Relaxed structures from a DFT study of a Si dangling bond (backed by three O) near the interface of SiO2 on Si0.5Ge0.5(001) strained to Si

They can include metastable forms and reference structures, such as a clean host or a free molecule. Learned potentials proposed many of the starting structures, and made any amorphous part.

A reaction's end (FGe44H6O69Si89, net moment 1 μB), relaxed in r2SCAN:
209
Lattice="10.8886 0 0 0 10.8886 0 0.5626 0.159 30.5215" pbc="T T T"
O 2.862 8.155 0.135
O 8.381 2.661 0.251
Si 4.4 4.15 0.638
Si 1.69 7.08 0.589
Si 3.936 9.315 0.627
Si 1.322 1.236 0.711
Si 7.284 1.538 0.765
Si 9.451 3.777 0.836
Si 7.501 7.346 0.761
Si 9.136 9.102 0.753
Si 2.799 5.394 1.873
Ge 5.621 8.225 1.944
Si 8.316 5.491 1.994
Ge 0.139 8.229 1.965
Si 2.814 10.873 2.005
Ge 5.724 2.799 2.051
Si 8.278 10.82 2.124
Ge 0.106 2.628 2.177
Ge 4.205 6.763 3.31
Ge 4.221 1.386 3.36
Si 1.533 4.079 3.397
Ge 9.714 6.788 3.429
Si 1.492 9.55 3.432
Si 7.025 4.158 3.475
Si 6.878 9.55 3.487
Ge 9.621 1.263 3.564
Si 2.878 8.174 4.746
Si 2.89 2.763 4.791
Ge 5.559 5.432 4.833
Si 8.307 8.19 4.796
Si 8.324 2.764 4.859
Ge 0.173 5.394 4.853
Ge 0.148 10.807 4.932
Ge 5.532 10.897 4.874
Ge 1.552 1.382 6.227
Si 4.197 4.083 6.239
Ge 1.571 6.815 6.216
Ge 6.976 6.823 6.225
Si 4.156 9.51 6.222
Ge 6.965 1.394 6.25
Si 9.666 4.066 6.262
Si 9.613 9.483 6.274
Si 2.873 5.422 7.644
Si 8.303 5.408 7.623
Ge 0.152 8.168 7.644
Ge 5.58 8.213 7.636
Si 2.842 10.853 7.631
Si 8.292 10.865 7.646
Ge 0.163 2.743 7.669
Ge 5.587 2.773 7.66
Ge 4.184 1.358 9.018
Ge 9.652 6.766 9.034
Si 1.512 9.529 9.05
Ge 9.637 1.349 9.068
Si 1.551 4.082 9.057
Si 6.987 4.096 9.063
Ge 4.207 6.809 9.062
Si 6.951 9.549 9.056
Si 2.891 2.746 10.449
Si 8.303 8.171 10.397
Si 8.309 2.756 10.474
Ge 5.607 5.42 10.476
Ge 11.037 5.384 10.457
Si 2.858 8.21 10.454
Ge 11.027 10.844 10.48
Ge 5.556 10.893 10.451
Ge 1.543 6.782 11.848
Si 9.599 9.482 11.82
Ge 1.565 1.36 11.857
Ge 6.917 1.405 11.877
Si 4.225 4.073 11.87
Si 9.667 4.068 11.886
Ge 7.011 6.818 11.871
Si 4.173 9.573 11.859
Ge 10.962 8.118 13.213
Ge 5.591 8.249 13.203
Si 8.222 10.807 13.176
Ge 11.074 2.73 13.268
Si 2.914 5.416 13.257
Si 8.346 5.418 13.289
Si 2.869 10.891 13.325
Ge 5.566 2.797 13.377
Ge 9.608 1.249 14.504
Ge 4.274 6.853 14.626
Si 1.463 9.445 14.557
Si 1.596 4.079 14.657
Si 7.025 4.151 14.745
Si 6.919 9.543 14.676
Ge 4.177 1.397 14.827
Ge 9.646 6.781 14.764
Si 10.94 10.723 15.863
Si 8.381 2.66 15.967
Si 2.809 8.17 15.968
Ge 11.133 5.387 16.097
Ge 5.823 5.715 16.122
Si 8.272 8.24 16.084
Si 3.029 2.997 16.221
Ge 5.622 10.889 16.184
O 1.088 0.891 16.567
Si 10.086 3.607 17.25
Si 7.324 1.168 17.423
Si 4.241 4.603 17.358
Si 1.838 6.582 17.395
Si 3.981 9.603 17.364
Si 9.448 9.755 17.374
Si 0.813 2 17.718
O 2.306 2.654 17.712
Ge 6.952 7.187 17.778
O 3.077 5.636 17.911
O 8.42 10.931 17.918
H 3.064 10.555 18.052
O 5.027 3.974 18.638
H 9.658 3.996 18.606
O 6.825 2.013 18.729
O 1.127 7.212 18.717
O 10.009 8.964 18.701
Si 5.345 8.556 18.895
O 11.233 1.191 19.04
Si 6.339 3.41 19.387
O 7.561 4.485 19.423
Si 10.654 7.671 19.449
O 9.613 6.415 19.468
Si 8.029 6.036 19.655
O 5.948 9.85 19.734
O 4.766 7.528 20.046
Si 10.946 1.232 20.628
O 5.873 3.115 20.889
O 11.065 8.135 20.943
O 9.355 1.174 20.99
O 0.693 2.607 21.158
O 7.764 6.344 21.243
Si 5.658 10.41 21.234
O 4.67 0.796 21.296
O 0.726 10.776 21.256
O 3.281 2.978 21.512
Si 4.739 2.352 21.743
Si 4.578 7.671 21.654
O 7.061 10.893 21.848
O 1.607 4.969 21.901
Si 10.956 9.437 21.896
O 3.054 7.272 22.012
Si 8.617 0.254 22.116
Si 1.801 3.349 22.06
O 4.952 9.2 22.06
O 9.375 9.713 22.146
O 5.537 6.67 22.477
Si 7.038 6.118 22.681
Si 2.346 6.069 22.829
O 7.026 4.557 23.134
O 5.236 2.546 23.273
O 0.803 9.156 23.298
O 8.762 0.973 23.548
O 1.533 2.82 23.56
O 3.489 5.24 23.621
O 1.351 6.679 23.942
O 7.72 6.973 23.877
Si 6.238 3.514 24.105
H 2.015 3.192 24.305
Si 0.675 8.048 24.461
O 10.031 7.738 24.773
Si 8.115 1.213 25.001
O 7.24 2.575 24.954
O 5.382 4.393 25.165
Si 3.944 5.118 25.157
Si 8.59 7.218 25.218
O 7.211 10.806 25.417
H 4.544 1.471 25.592
O 2.789 4.188 25.82
O 4.043 6.577 25.834
O 1.371 8.591 25.8
O 9.344 1.435 26.027
O 8.727 5.813 26.03
O 7.968 8.37 26.182
O 5.451 8.832 26.2
F 2.825 10.655 26.343
Si 6.893 9.562 26.416
O 0.783 2.688 26.66
Si 4.564 7.668 26.912
Si 2.124 9.387 26.968
Si 10.182 2.235 27.145
Si 2.06 3.562 27.119
O 9.383 3.61 27.495
Si 8.986 5.187 27.502
O 3.274 8.411 27.565
O 3.132 2.626 27.878
O 5.298 4.171 27.927
O 6.924 10.182 27.92
O 5.434 6.85 28.017
O 1.642 4.79 28.074
O 1.09 9.922 28.076
O 10.2 6.037 28.197
O 5.411 1.471 28.27
O 7.621 5.352 28.348
O 10.379 1.185 28.374
Si 4.59 2.835 28.535
Si 6.036 5.461 28.602
Si 6.175 0.237 29.001
Si 0.6 5.535 29.053
Si 11.028 10.762 29.085
O 9.91 9.755 29.698
O 1.417 6.729 29.78
O 5.108 10.215 29.819
H 7.763 7.28 29.851
O 7.267 0.905 29.982
O 4.449 3.138 30.122
O 10.931 4.465 30.119
H 2.453 2.299 30.237
O 5.759 5.401 30.207
O 0.973 0.324 30.389

A reaction's end (FGe44H6O69Si89, net moment 1 μB), relaxed in r2SCAN:
209
Lattice="10.8886 0 0 0 10.8886 0 0.5626 0.159 30.5215" pbc="T T T"
O 2.86 8.135 0.148
O 8.384 2.648 0.25
Si 4.401 4.133 0.638
Si 1.698 7.055 0.618
Si 3.936 9.298 0.63
Si 1.325 1.222 0.713
Si 9.147 9.085 0.741
Si 7.284 1.525 0.758
Si 9.461 3.755 0.837
Si 7.506 7.33 0.754
Si 2.807 5.37 1.888
Ge 5.625 8.208 1.942
Si 8.323 5.477 1.986
Ge 0.14 8.216 1.974
Si 2.816 10.859 2.007
Ge 5.729 2.785 2.05
Si 8.281 10.803 2.111
Ge 0.107 2.606 2.186
Ge 4.212 6.748 3.314
Ge 4.222 1.374 3.359
Si 1.532 4.061 3.405
Ge 9.712 6.774 3.431
Si 1.494 9.539 3.436
Si 7.031 4.146 3.471
Si 6.881 9.536 3.481
Ge 9.617 1.242 3.564
Si 2.88 8.161 4.747
Si 2.892 2.748 4.794
Ge 5.565 5.418 4.834
Si 8.307 8.177 4.796
Si 8.324 2.749 4.858
Ge 0.172 5.381 4.855
Ge 0.147 10.793 4.934
Ge 5.536 10.884 4.869
Ge 1.55 1.369 6.229
Ge 6.964 1.382 6.25
Si 4.199 4.071 6.239
Ge 1.571 6.803 6.217
Ge 6.976 6.812 6.227
Si 4.158 9.499 6.221
Si 9.665 4.053 6.262
Si 9.612 9.47 6.276
Si 2.873 5.411 7.644
Si 8.303 5.397 7.623
Ge 0.151 8.157 7.644
Ge 5.579 8.203 7.636
Si 2.841 10.841 7.63
Si 8.291 10.855 7.645
Ge 0.163 2.732 7.669
Ge 5.587 2.761 7.66
Ge 4.181 1.348 9.018
Ge 9.651 6.756 9.035
Si 1.511 9.519 9.049
Ge 9.635 1.339 9.067
Si 1.55 4.073 9.057
Si 6.985 4.087 9.062
Ge 4.206 6.799 9.062
Si 6.95 9.54 9.056
Si 2.889 2.737 10.449
Si 8.302 8.162 10.396
Si 8.307 2.748 10.473
Ge 5.605 5.411 10.475
Ge 11.035 5.375 10.457
Si 2.856 8.201 10.452
Ge 11.025 10.836 10.479
Ge 5.553 10.885 10.45
Ge 1.541 6.775 11.847
Si 9.595 9.476 11.819
Ge 1.561 1.353 11.857
Ge 6.913 1.399 11.877
Si 4.222 4.065 11.87
Si 9.663 4.061 11.885
Ge 7.007 6.811 11.87
Si 4.169 9.566 11.858
Ge 10.961 8.114 13.21
Ge 5.586 8.243 13.201
Si 8.217 10.801 13.175
Ge 11.069 2.724 13.266
Si 2.911 5.409 13.255
Si 8.342 5.412 13.287
Si 2.866 10.884 13.324
Ge 5.561 2.789 13.378
Ge 9.6 1.246 14.502
Ge 4.27 6.847 14.624
Si 1.459 9.44 14.557
Si 1.592 4.074 14.653
Si 7.019 4.148 14.745
Si 6.909 9.54 14.675
Ge 4.172 1.389 14.829
Ge 9.642 6.779 14.758
Si 10.935 10.722 15.857
Si 8.37 2.656 15.967
Si 2.806 8.165 15.968
Ge 11.129 5.387 16.089
Ge 5.819 5.714 16.124
Si 8.266 8.237 16.077
Si 3.023 2.994 16.218
Ge 5.612 10.88 16.192
O 1.084 0.891 16.559
Si 10.077 3.611 17.238
Si 7.314 1.164 17.428
Si 4.238 4.598 17.357
Si 1.835 6.576 17.389
Si 3.975 9.588 17.378
Si 9.44 9.755 17.363
Si 0.801 2.006 17.703
O 2.297 2.654 17.708
Ge 6.95 7.191 17.777
O 3.074 5.631 17.91
O 8.413 10.926 17.917
H 3.054 10.542 18.058
O 5.021 3.966 18.636
H 9.657 3.997 18.597
O 6.818 2.006 18.738
O 1.124 7.207 18.711
O 10.003 8.958 18.684
Si 5.352 8.558 18.914
O 11.2 1.204 19.022
Si 6.334 3.408 19.389
O 7.558 4.481 19.412
Si 10.649 7.668 19.435
O 9.611 6.411 19.463
Si 8.026 6.032 19.647
O 5.933 9.873 19.736
O 4.822 7.525 20.086
Si 10.931 1.272 20.611
O 5.868 3.132 20.896
O 11.06 8.152 20.923
O 9.346 1.23 21
O 0.695 2.653 21.107
O 7.758 6.337 21.233
Si 5.644 10.446 21.231
O 0.705 10.809 21.233
O 4.646 0.823 21.292
O 3.276 3.016 21.531
Si 4.617 7.693 21.691
Si 4.729 2.376 21.753
O 7.044 10.953 21.832
O 1.601 5.005 21.905
Si 10.927 9.467 21.853
Si 1.785 3.38 22.048
O 3.091 7.285 22.031
Si 8.601 0.289 22.105
O 4.957 9.236 22.072
O 9.344 9.737 22.089
O 5.589 6.734 22.553
Si 7.083 6.135 22.698
Si 2.356 6.091 22.837
O 7.036 4.576 23.156
O 5.231 2.565 23.282
O 0.76 9.194 23.263
O 1.461 2.833 23.528
O 8.756 0.961 23.558
O 3.485 5.244 23.627
O 7.865 6.974 23.848
O 1.364 6.731 23.94
Si 6.239 3.526 24.113
H 2.026 3.04 24.278
Si 0.714 8.115 24.451
O 10.112 7.799 24.933
Si 8.098 1.206 25.007
O 7.234 2.573 24.957
O 5.384 4.405 25.173
Si 3.936 5.108 25.164
Si 8.643 7.234 25.244
H 2.369 10.508 25.212
F 2.87 0.399 25.305
O 7.183 10.804 25.416
O 1.546 8.813 25.666
O 2.796 4.159 25.819
O 4.008 6.57 25.844
O 9.325 1.418 26.039
O 8.756 5.824 26.048
O 7.937 8.366 26.169
O 5.417 8.833 26.216
Si 6.864 9.559 26.414
O 0.768 2.678 26.654
Si 4.54 7.659 26.92
Si 10.173 2.222 27.146
Si 2.05 3.544 27.112
Si 1.671 8.625 27.305
O 9.376 3.6 27.496
Si 8.981 5.175 27.517
O 3.256 8.376 27.607
O 3.112 2.614 27.891
O 5.276 4.156 27.926
O 6.916 10.173 27.919
O 5.435 6.835 28.004
O 1.12 9.986 28.019
O 1.628 4.789 28.051
O 5.394 1.455 28.262
O 7.604 5.328 28.341
O 10.176 6.018 28.251
O 10.369 1.183 28.384
Si 4.574 2.817 28.537
Si 6.02 5.444 28.596
Si 6.163 0.227 28.998
Si 0.602 5.511 29.063
Si 11.039 10.761 29.073
O 9.939 9.726 29.682
O 1.426 6.696 29.807
H 7.761 7.261 29.846
O 5.109 10.201 29.825
O 7.257 0.903 29.974
O 4.452 3.116 30.127
O 10.962 4.423 30.125
H 2.454 2.297 30.25
O 5.745 5.39 30.202
O 0.98 0.314 30.382

A reaction's end (FGe44H6O69Si89, net moment 1 μB), relaxed in r2SCAN:
209
Lattice="10.8886 0 0 0 10.8886 0 0.5626 0.159 30.5215" pbc="T T T"
O 2.865 8.15 0.138
O 8.38 2.657 0.25
Si 4.401 4.138 0.636
Si 1.693 7.075 0.591
Si 3.937 9.312 0.627
Si 1.324 1.23 0.71
Si 9.141 9.095 0.749
Si 7.284 1.533 0.762
Si 9.451 3.771 0.837
Si 7.503 7.341 0.759
Si 2.801 5.385 1.872
Ge 5.623 8.22 1.943
Si 8.316 5.486 1.993
Ge 0.141 8.223 1.966
Si 2.815 10.869 2.006
Ge 5.724 2.79 2.051
Si 8.28 10.813 2.118
Ge 0.106 2.621 2.176
Ge 4.207 6.757 3.308
Ge 4.221 1.38 3.362
Si 1.534 4.073 3.396
Ge 9.714 6.783 3.429
Si 1.492 9.545 3.432
Si 7.024 4.152 3.473
Si 6.879 9.545 3.485
Ge 9.62 1.256 3.562
Si 2.878 8.168 4.745
Si 2.89 2.758 4.791
Ge 5.559 5.427 4.832
Si 8.307 8.184 4.795
Si 8.323 2.757 4.858
Ge 0.173 5.388 4.852
Ge 0.147 10.801 4.931
Ge 5.534 10.89 4.873
Ge 1.55 1.376 6.226
Ge 6.964 1.388 6.25
Si 4.196 4.078 6.238
Ge 1.57 6.809 6.215
Ge 6.976 6.818 6.224
Si 4.156 9.504 6.221
Si 9.666 4.06 6.261
Si 9.613 9.478 6.274
Si 2.872 5.417 7.644
Si 8.302 5.403 7.622
Ge 0.151 8.163 7.643
Ge 5.579 8.208 7.636
Si 2.841 10.848 7.629
Si 8.291 10.86 7.646
Ge 0.163 2.737 7.668
Ge 5.586 2.768 7.659
Ge 4.182 1.353 9.018
Ge 9.651 6.761 9.034
Si 1.511 9.524 9.049
Ge 9.636 1.344 9.068
Si 1.549 4.077 9.057
Si 6.985 4.091 9.062
Ge 4.206 6.804 9.062
Si 6.95 9.544 9.055
Si 2.889 2.741 10.449
Si 8.302 8.166 10.397
Si 8.307 2.751 10.473
Ge 5.605 5.415 10.475
Ge 11.035 5.379 10.457
Si 2.856 8.205 10.453
Ge 11.026 10.839 10.48
Ge 5.554 10.888 10.45
Ge 1.541 6.777 11.848
Si 9.597 9.478 11.82
Ge 1.563 1.355 11.857
Ge 6.915 1.401 11.877
Si 4.223 4.068 11.87
Si 9.664 4.063 11.886
Ge 7.009 6.813 11.871
Si 4.171 9.569 11.859
Ge 10.961 8.114 13.213
Ge 5.588 8.244 13.202
Si 8.22 10.803 13.176
Ge 11.071 2.725 13.267
Si 2.912 5.411 13.257
Si 8.343 5.414 13.289
Si 2.867 10.886 13.325
Ge 5.563 2.792 13.378
Ge 9.604 1.246 14.505
Ge 4.271 6.848 14.626
Si 1.46 9.441 14.558
Si 1.594 4.074 14.656
Si 7.022 4.147 14.746
Si 6.914 9.539 14.676
Ge 4.174 1.392 14.828
Ge 9.644 6.777 14.763
Si 10.937 10.719 15.862
Si 8.376 2.656 15.969
Si 2.807 8.166 15.969
Ge 11.131 5.382 16.095
Ge 5.82 5.71 16.124
Si 8.267 8.235 16.082
Si 3.025 2.993 16.221
Ge 5.617 10.883 16.186
O 1.085 0.886 16.569
Si 10.082 3.604 17.249
Si 7.318 1.164 17.426
Si 4.238 4.598 17.36
Si 1.835 6.577 17.393
Si 3.978 9.596 17.369
Si 9.442 9.751 17.37
Si 0.808 1.997 17.717
O 2.302 2.65 17.712
Ge 6.949 7.184 17.779
O 3.074 5.631 17.912
O 8.416 10.927 17.918
H 3.06 10.549 18.055
O 5.022 3.967 18.641
H 9.657 3.993 18.605
O 6.818 2.006 18.734
O 1.122 7.207 18.714
O 10.003 8.958 18.695
Si 5.346 8.553 18.9
O 11.226 1.193 19.041
Si 6.334 3.404 19.391
O 7.557 4.478 19.419
Si 10.648 7.665 19.443
O 9.609 6.409 19.465
Si 8.025 6.029 19.654
O 5.947 9.851 19.735
O 4.779 7.525 20.057
Si 10.945 1.235 20.629
O 5.872 3.116 20.896
O 11.056 8.134 20.935
O 9.356 1.181 21
O 0.694 2.611 21.156
O 7.761 6.331 21.242
Si 5.659 10.415 21.234
O 4.669 0.798 21.295
O 0.724 10.777 21.254
O 3.28 2.98 21.517
Si 4.736 2.352 21.748
Si 4.588 7.675 21.665
O 7.062 10.899 21.847
O 1.612 4.979 21.894
Si 10.953 9.436 21.889
O 3.062 7.277 22.02
Si 8.617 0.259 22.123
Si 1.8 3.358 22.057
O 4.956 9.207 22.065
O 9.375 9.717 22.151
O 5.549 6.683 22.497
Si 7.046 6.115 22.687
Si 2.35 6.073 22.831
O 7.019 4.556 23.146
O 5.227 2.539 23.282
O 0.811 9.142 23.281
O 8.755 0.974 23.558
O 1.522 2.842 23.56
O 3.492 5.239 23.62
O 1.357 6.678 23.948
O 7.755 6.968 23.871
Si 6.229 3.51 24.112
H 1.998 3.22 24.307
Si 0.693 8.055 24.463
H 0.732 0.539 24.715
O 10.054 7.752 24.805
Si 8.103 1.209 25.009
O 7.225 2.567 24.963
O 5.37 4.382 25.173
Si 3.937 5.114 25.158
Si 8.608 7.218 25.222
O 7.201 10.8 25.419
O 2.776 4.186 25.814
O 4.037 6.57 25.841
O 1.417 8.62 25.777
O 9.325 1.435 26.044
O 8.739 5.811 26.032
O 7.968 8.364 26.181
O 5.45 8.819 26.202
Si 6.89 9.553 26.418
F 2.89 10.667 26.382
O 0.777 2.684 26.664
Si 4.563 7.659 26.919
Si 2.151 9.402 26.968
Si 2.058 3.557 27.119
Si 10.177 2.231 27.153
O 9.384 3.609 27.504
Si 8.991 5.187 27.506
O 3.277 8.404 27.576
O 3.139 2.622 27.865
O 5.306 4.163 27.927
O 6.923 10.171 27.922
O 5.434 6.842 28.022
O 1.645 4.783 28.079
O 1.097 9.931 28.061
O 10.205 6.037 28.201
O 5.412 1.463 28.256
O 7.625 5.354 28.348
O 10.379 1.182 28.381
Si 4.594 2.827 28.529
Si 6.04 5.453 28.605
Si 6.173 0.233 28.996
Si 0.604 5.531 29.057
Si 11.035 10.758 29.081
O 9.921 9.744 29.692
O 1.421 6.724 29.782
H 7.763 7.275 29.85
O 5.105 10.216 29.819
O 7.263 0.905 29.976
O 4.453 3.126 30.117
O 10.933 4.461 30.121
H 2.453 2.295 30.236
O 5.763 5.39 30.209
O 0.981 0.314 30.386

A reaction's end (FGe44H5O69Si89), relaxed in r2SCAN:
208
Lattice="10.8886 0 0 0 10.8886 0 0.5626 0.159 30.5215" pbc="T T T"
O 2.863 8.154 0.134
O 8.38 2.66 0.249
Si 4.4 4.143 0.635
Si 1.692 7.078 0.588
Si 3.936 9.315 0.624
Si 1.322 1.235 0.709
Si 9.139 9.099 0.748
Si 7.283 1.535 0.761
Si 9.45 3.774 0.836
Si 7.502 7.344 0.758
Si 2.8 5.389 1.871
Ge 5.622 8.224 1.94
Ge 5.724 2.794 2.05
Si 8.315 5.489 1.992
Ge 0.14 8.226 1.963
Si 2.813 10.871 2.005
Si 8.279 10.816 2.118
Ge 0.105 2.626 2.176
Ge 4.206 6.76 3.306
Ge 4.22 1.383 3.359
Si 1.533 4.077 3.395
Ge 9.713 6.786 3.427
Si 1.491 9.547 3.431
Si 7.024 4.155 3.473
Si 6.878 9.548 3.483
Ge 9.62 1.259 3.56
Si 2.877 8.17 4.743
Si 2.889 2.761 4.789
Ge 5.558 5.43 4.831
Si 8.307 8.187 4.793
Si 8.323 2.76 4.857
Ge 0.172 5.392 4.851
Ge 0.146 10.804 4.93
Ge 5.532 10.893 4.871
Ge 1.55 1.378 6.225
Ge 6.964 1.39 6.248
Si 4.196 4.08 6.237
Ge 1.57 6.812 6.215
Ge 6.975 6.82 6.223
Si 4.155 9.506 6.219
Si 9.665 4.063 6.259
Si 9.612 9.48 6.273
Si 2.871 5.419 7.643
Si 8.302 5.405 7.62
Ge 0.15 8.165 7.642
Ge 5.578 8.21 7.633
Si 2.84 10.85 7.628
Si 8.29 10.862 7.645
Ge 0.162 2.739 7.666
Ge 5.586 2.77 7.658
Ge 4.181 1.355 9.016
Ge 9.65 6.763 9.033
Si 1.511 9.526 9.048
Ge 9.636 1.346 9.066
Si 1.549 4.079 9.056
Si 6.985 4.093 9.06
Ge 4.206 6.806 9.06
Si 6.949 9.546 9.054
Si 2.889 2.742 10.448
Si 8.301 8.168 10.395
Ge 5.553 10.89 10.449
Si 8.307 2.753 10.472
Ge 5.605 5.417 10.473
Ge 11.034 5.38 10.455
Si 2.856 8.207 10.452
Ge 11.025 10.841 10.479
Ge 1.541 6.779 11.846
Si 9.597 9.479 11.819
Ge 1.562 1.356 11.856
Ge 6.915 1.402 11.875
Si 4.223 4.07 11.869
Si 9.664 4.065 11.886
Ge 7.008 6.814 11.87
Si 4.171 9.57 11.858
Ge 10.96 8.116 13.21
Ge 5.588 8.245 13.202
Si 8.22 10.804 13.175
Ge 11.071 2.727 13.267
Si 2.912 5.412 13.255
Si 8.343 5.415 13.288
Si 2.866 10.887 13.324
Ge 5.563 2.793 13.376
Ge 9.604 1.246 14.503
Ge 4.271 6.849 14.625
Si 1.46 9.441 14.557
Si 1.594 4.076 14.655
Si 7.022 4.147 14.745
Si 6.915 9.54 14.675
Ge 4.174 1.394 14.826
Ge 9.644 6.778 14.762
Si 10.936 10.72 15.861
Si 8.376 2.657 15.968
Si 2.806 8.166 15.967
Ge 11.131 5.385 16.094
Ge 5.82 5.711 16.123
Si 8.27 8.237 16.082
Si 3.026 2.994 16.22
Ge 5.618 10.885 16.184
O 1.085 0.889 16.564
Si 10.082 3.606 17.247
Si 7.319 1.164 17.425
Si 4.238 4.599 17.36
Si 1.835 6.578 17.394
Si 3.978 9.596 17.366
Si 9.444 9.752 17.372
Si 0.808 1.999 17.714
O 2.302 2.651 17.71
Ge 6.95 7.185 17.777
O 3.073 5.632 17.911
O 8.416 10.927 17.918
H 3.06 10.548 18.052
O 5.022 3.97 18.642
H 9.656 3.996 18.602
O 6.818 2.007 18.732
O 1.122 7.208 18.716
O 10.005 8.96 18.698
Si 5.346 8.554 18.897
O 11.224 1.192 19.036
Si 6.334 3.405 19.391
O 7.557 4.479 19.421
Si 10.65 7.668 19.447
O 9.609 6.412 19.468
Si 8.025 6.031 19.654
O 5.943 9.854 19.732
O 4.779 7.525 20.054
Si 10.942 1.239 20.624
O 5.871 3.115 20.895
O 11.061 8.137 20.939
O 9.353 1.187 20.993
O 0.695 2.614 21.147
O 7.758 6.335 21.241
Si 5.654 10.418 21.23
O 4.662 0.8 21.294
O 0.72 10.781 21.251
O 3.279 2.986 21.518
Si 4.734 2.354 21.748
Si 4.586 7.676 21.661
O 7.056 10.907 21.841
O 1.606 4.98 21.899
Si 10.948 9.442 21.888
O 3.06 7.278 22.014
Si 8.612 0.262 22.113
Si 1.796 3.358 22.057
O 4.954 9.208 22.061
O 9.367 9.718 22.135
O 5.545 6.684 22.495
Si 7.043 6.117 22.686
Si 2.347 6.077 22.829
O 7.018 4.557 23.143
O 5.228 2.539 23.282
O 0.794 9.164 23.29
O 8.756 0.972 23.55
O 1.516 2.833 23.556
O 3.488 5.244 23.621
O 1.357 6.692 23.942
O 7.751 6.97 23.87
Si 6.23 3.51 24.11
H 1.993 3.209 24.303
Si 0.686 8.064 24.462
O 10.049 7.75 24.804
Si 8.109 1.21 25.003
O 7.23 2.569 24.959
O 5.371 4.384 25.17
Si 3.938 5.116 25.158
Si 8.604 7.219 25.222
O 7.205 10.803 25.418
O 2.778 4.187 25.815
O 4.037 6.572 25.841
O 1.406 8.629 25.779
O 9.338 1.433 26.029
O 8.734 5.811 26.03
O 7.966 8.365 26.182
O 5.451 8.824 26.198
Si 6.891 9.557 26.416
F 2.872 10.675 26.372
O 0.78 2.681 26.66
Si 4.564 7.664 26.915
Si 2.147 9.407 26.967
Si 10.179 2.232 27.146
Si 2.058 3.557 27.117
O 9.384 3.608 27.497
Si 8.989 5.186 27.504
O 3.278 8.412 27.57
O 3.138 2.623 27.866
O 5.301 4.168 27.926
O 6.922 10.174 27.921
O 5.434 6.847 28.02
O 1.641 4.783 28.076
O 1.098 9.933 28.066
O 10.202 6.036 28.199
O 5.413 1.468 28.254
O 7.623 5.352 28.347
O 10.376 1.183 28.375
Si 4.593 2.831 28.529
Si 6.038 5.458 28.603
Si 6.172 0.236 28.995
Si 0.601 5.532 29.054
Si 11.032 10.761 29.081
O 9.918 9.748 29.691
O 1.421 6.725 29.778
H 7.764 7.278 29.848
O 5.103 10.221 29.816
O 7.263 0.907 29.977
O 4.453 3.129 30.117
O 10.931 4.464 30.12
H 2.455 2.297 30.234
O 5.761 5.395 30.207
O 0.975 0.323 30.386
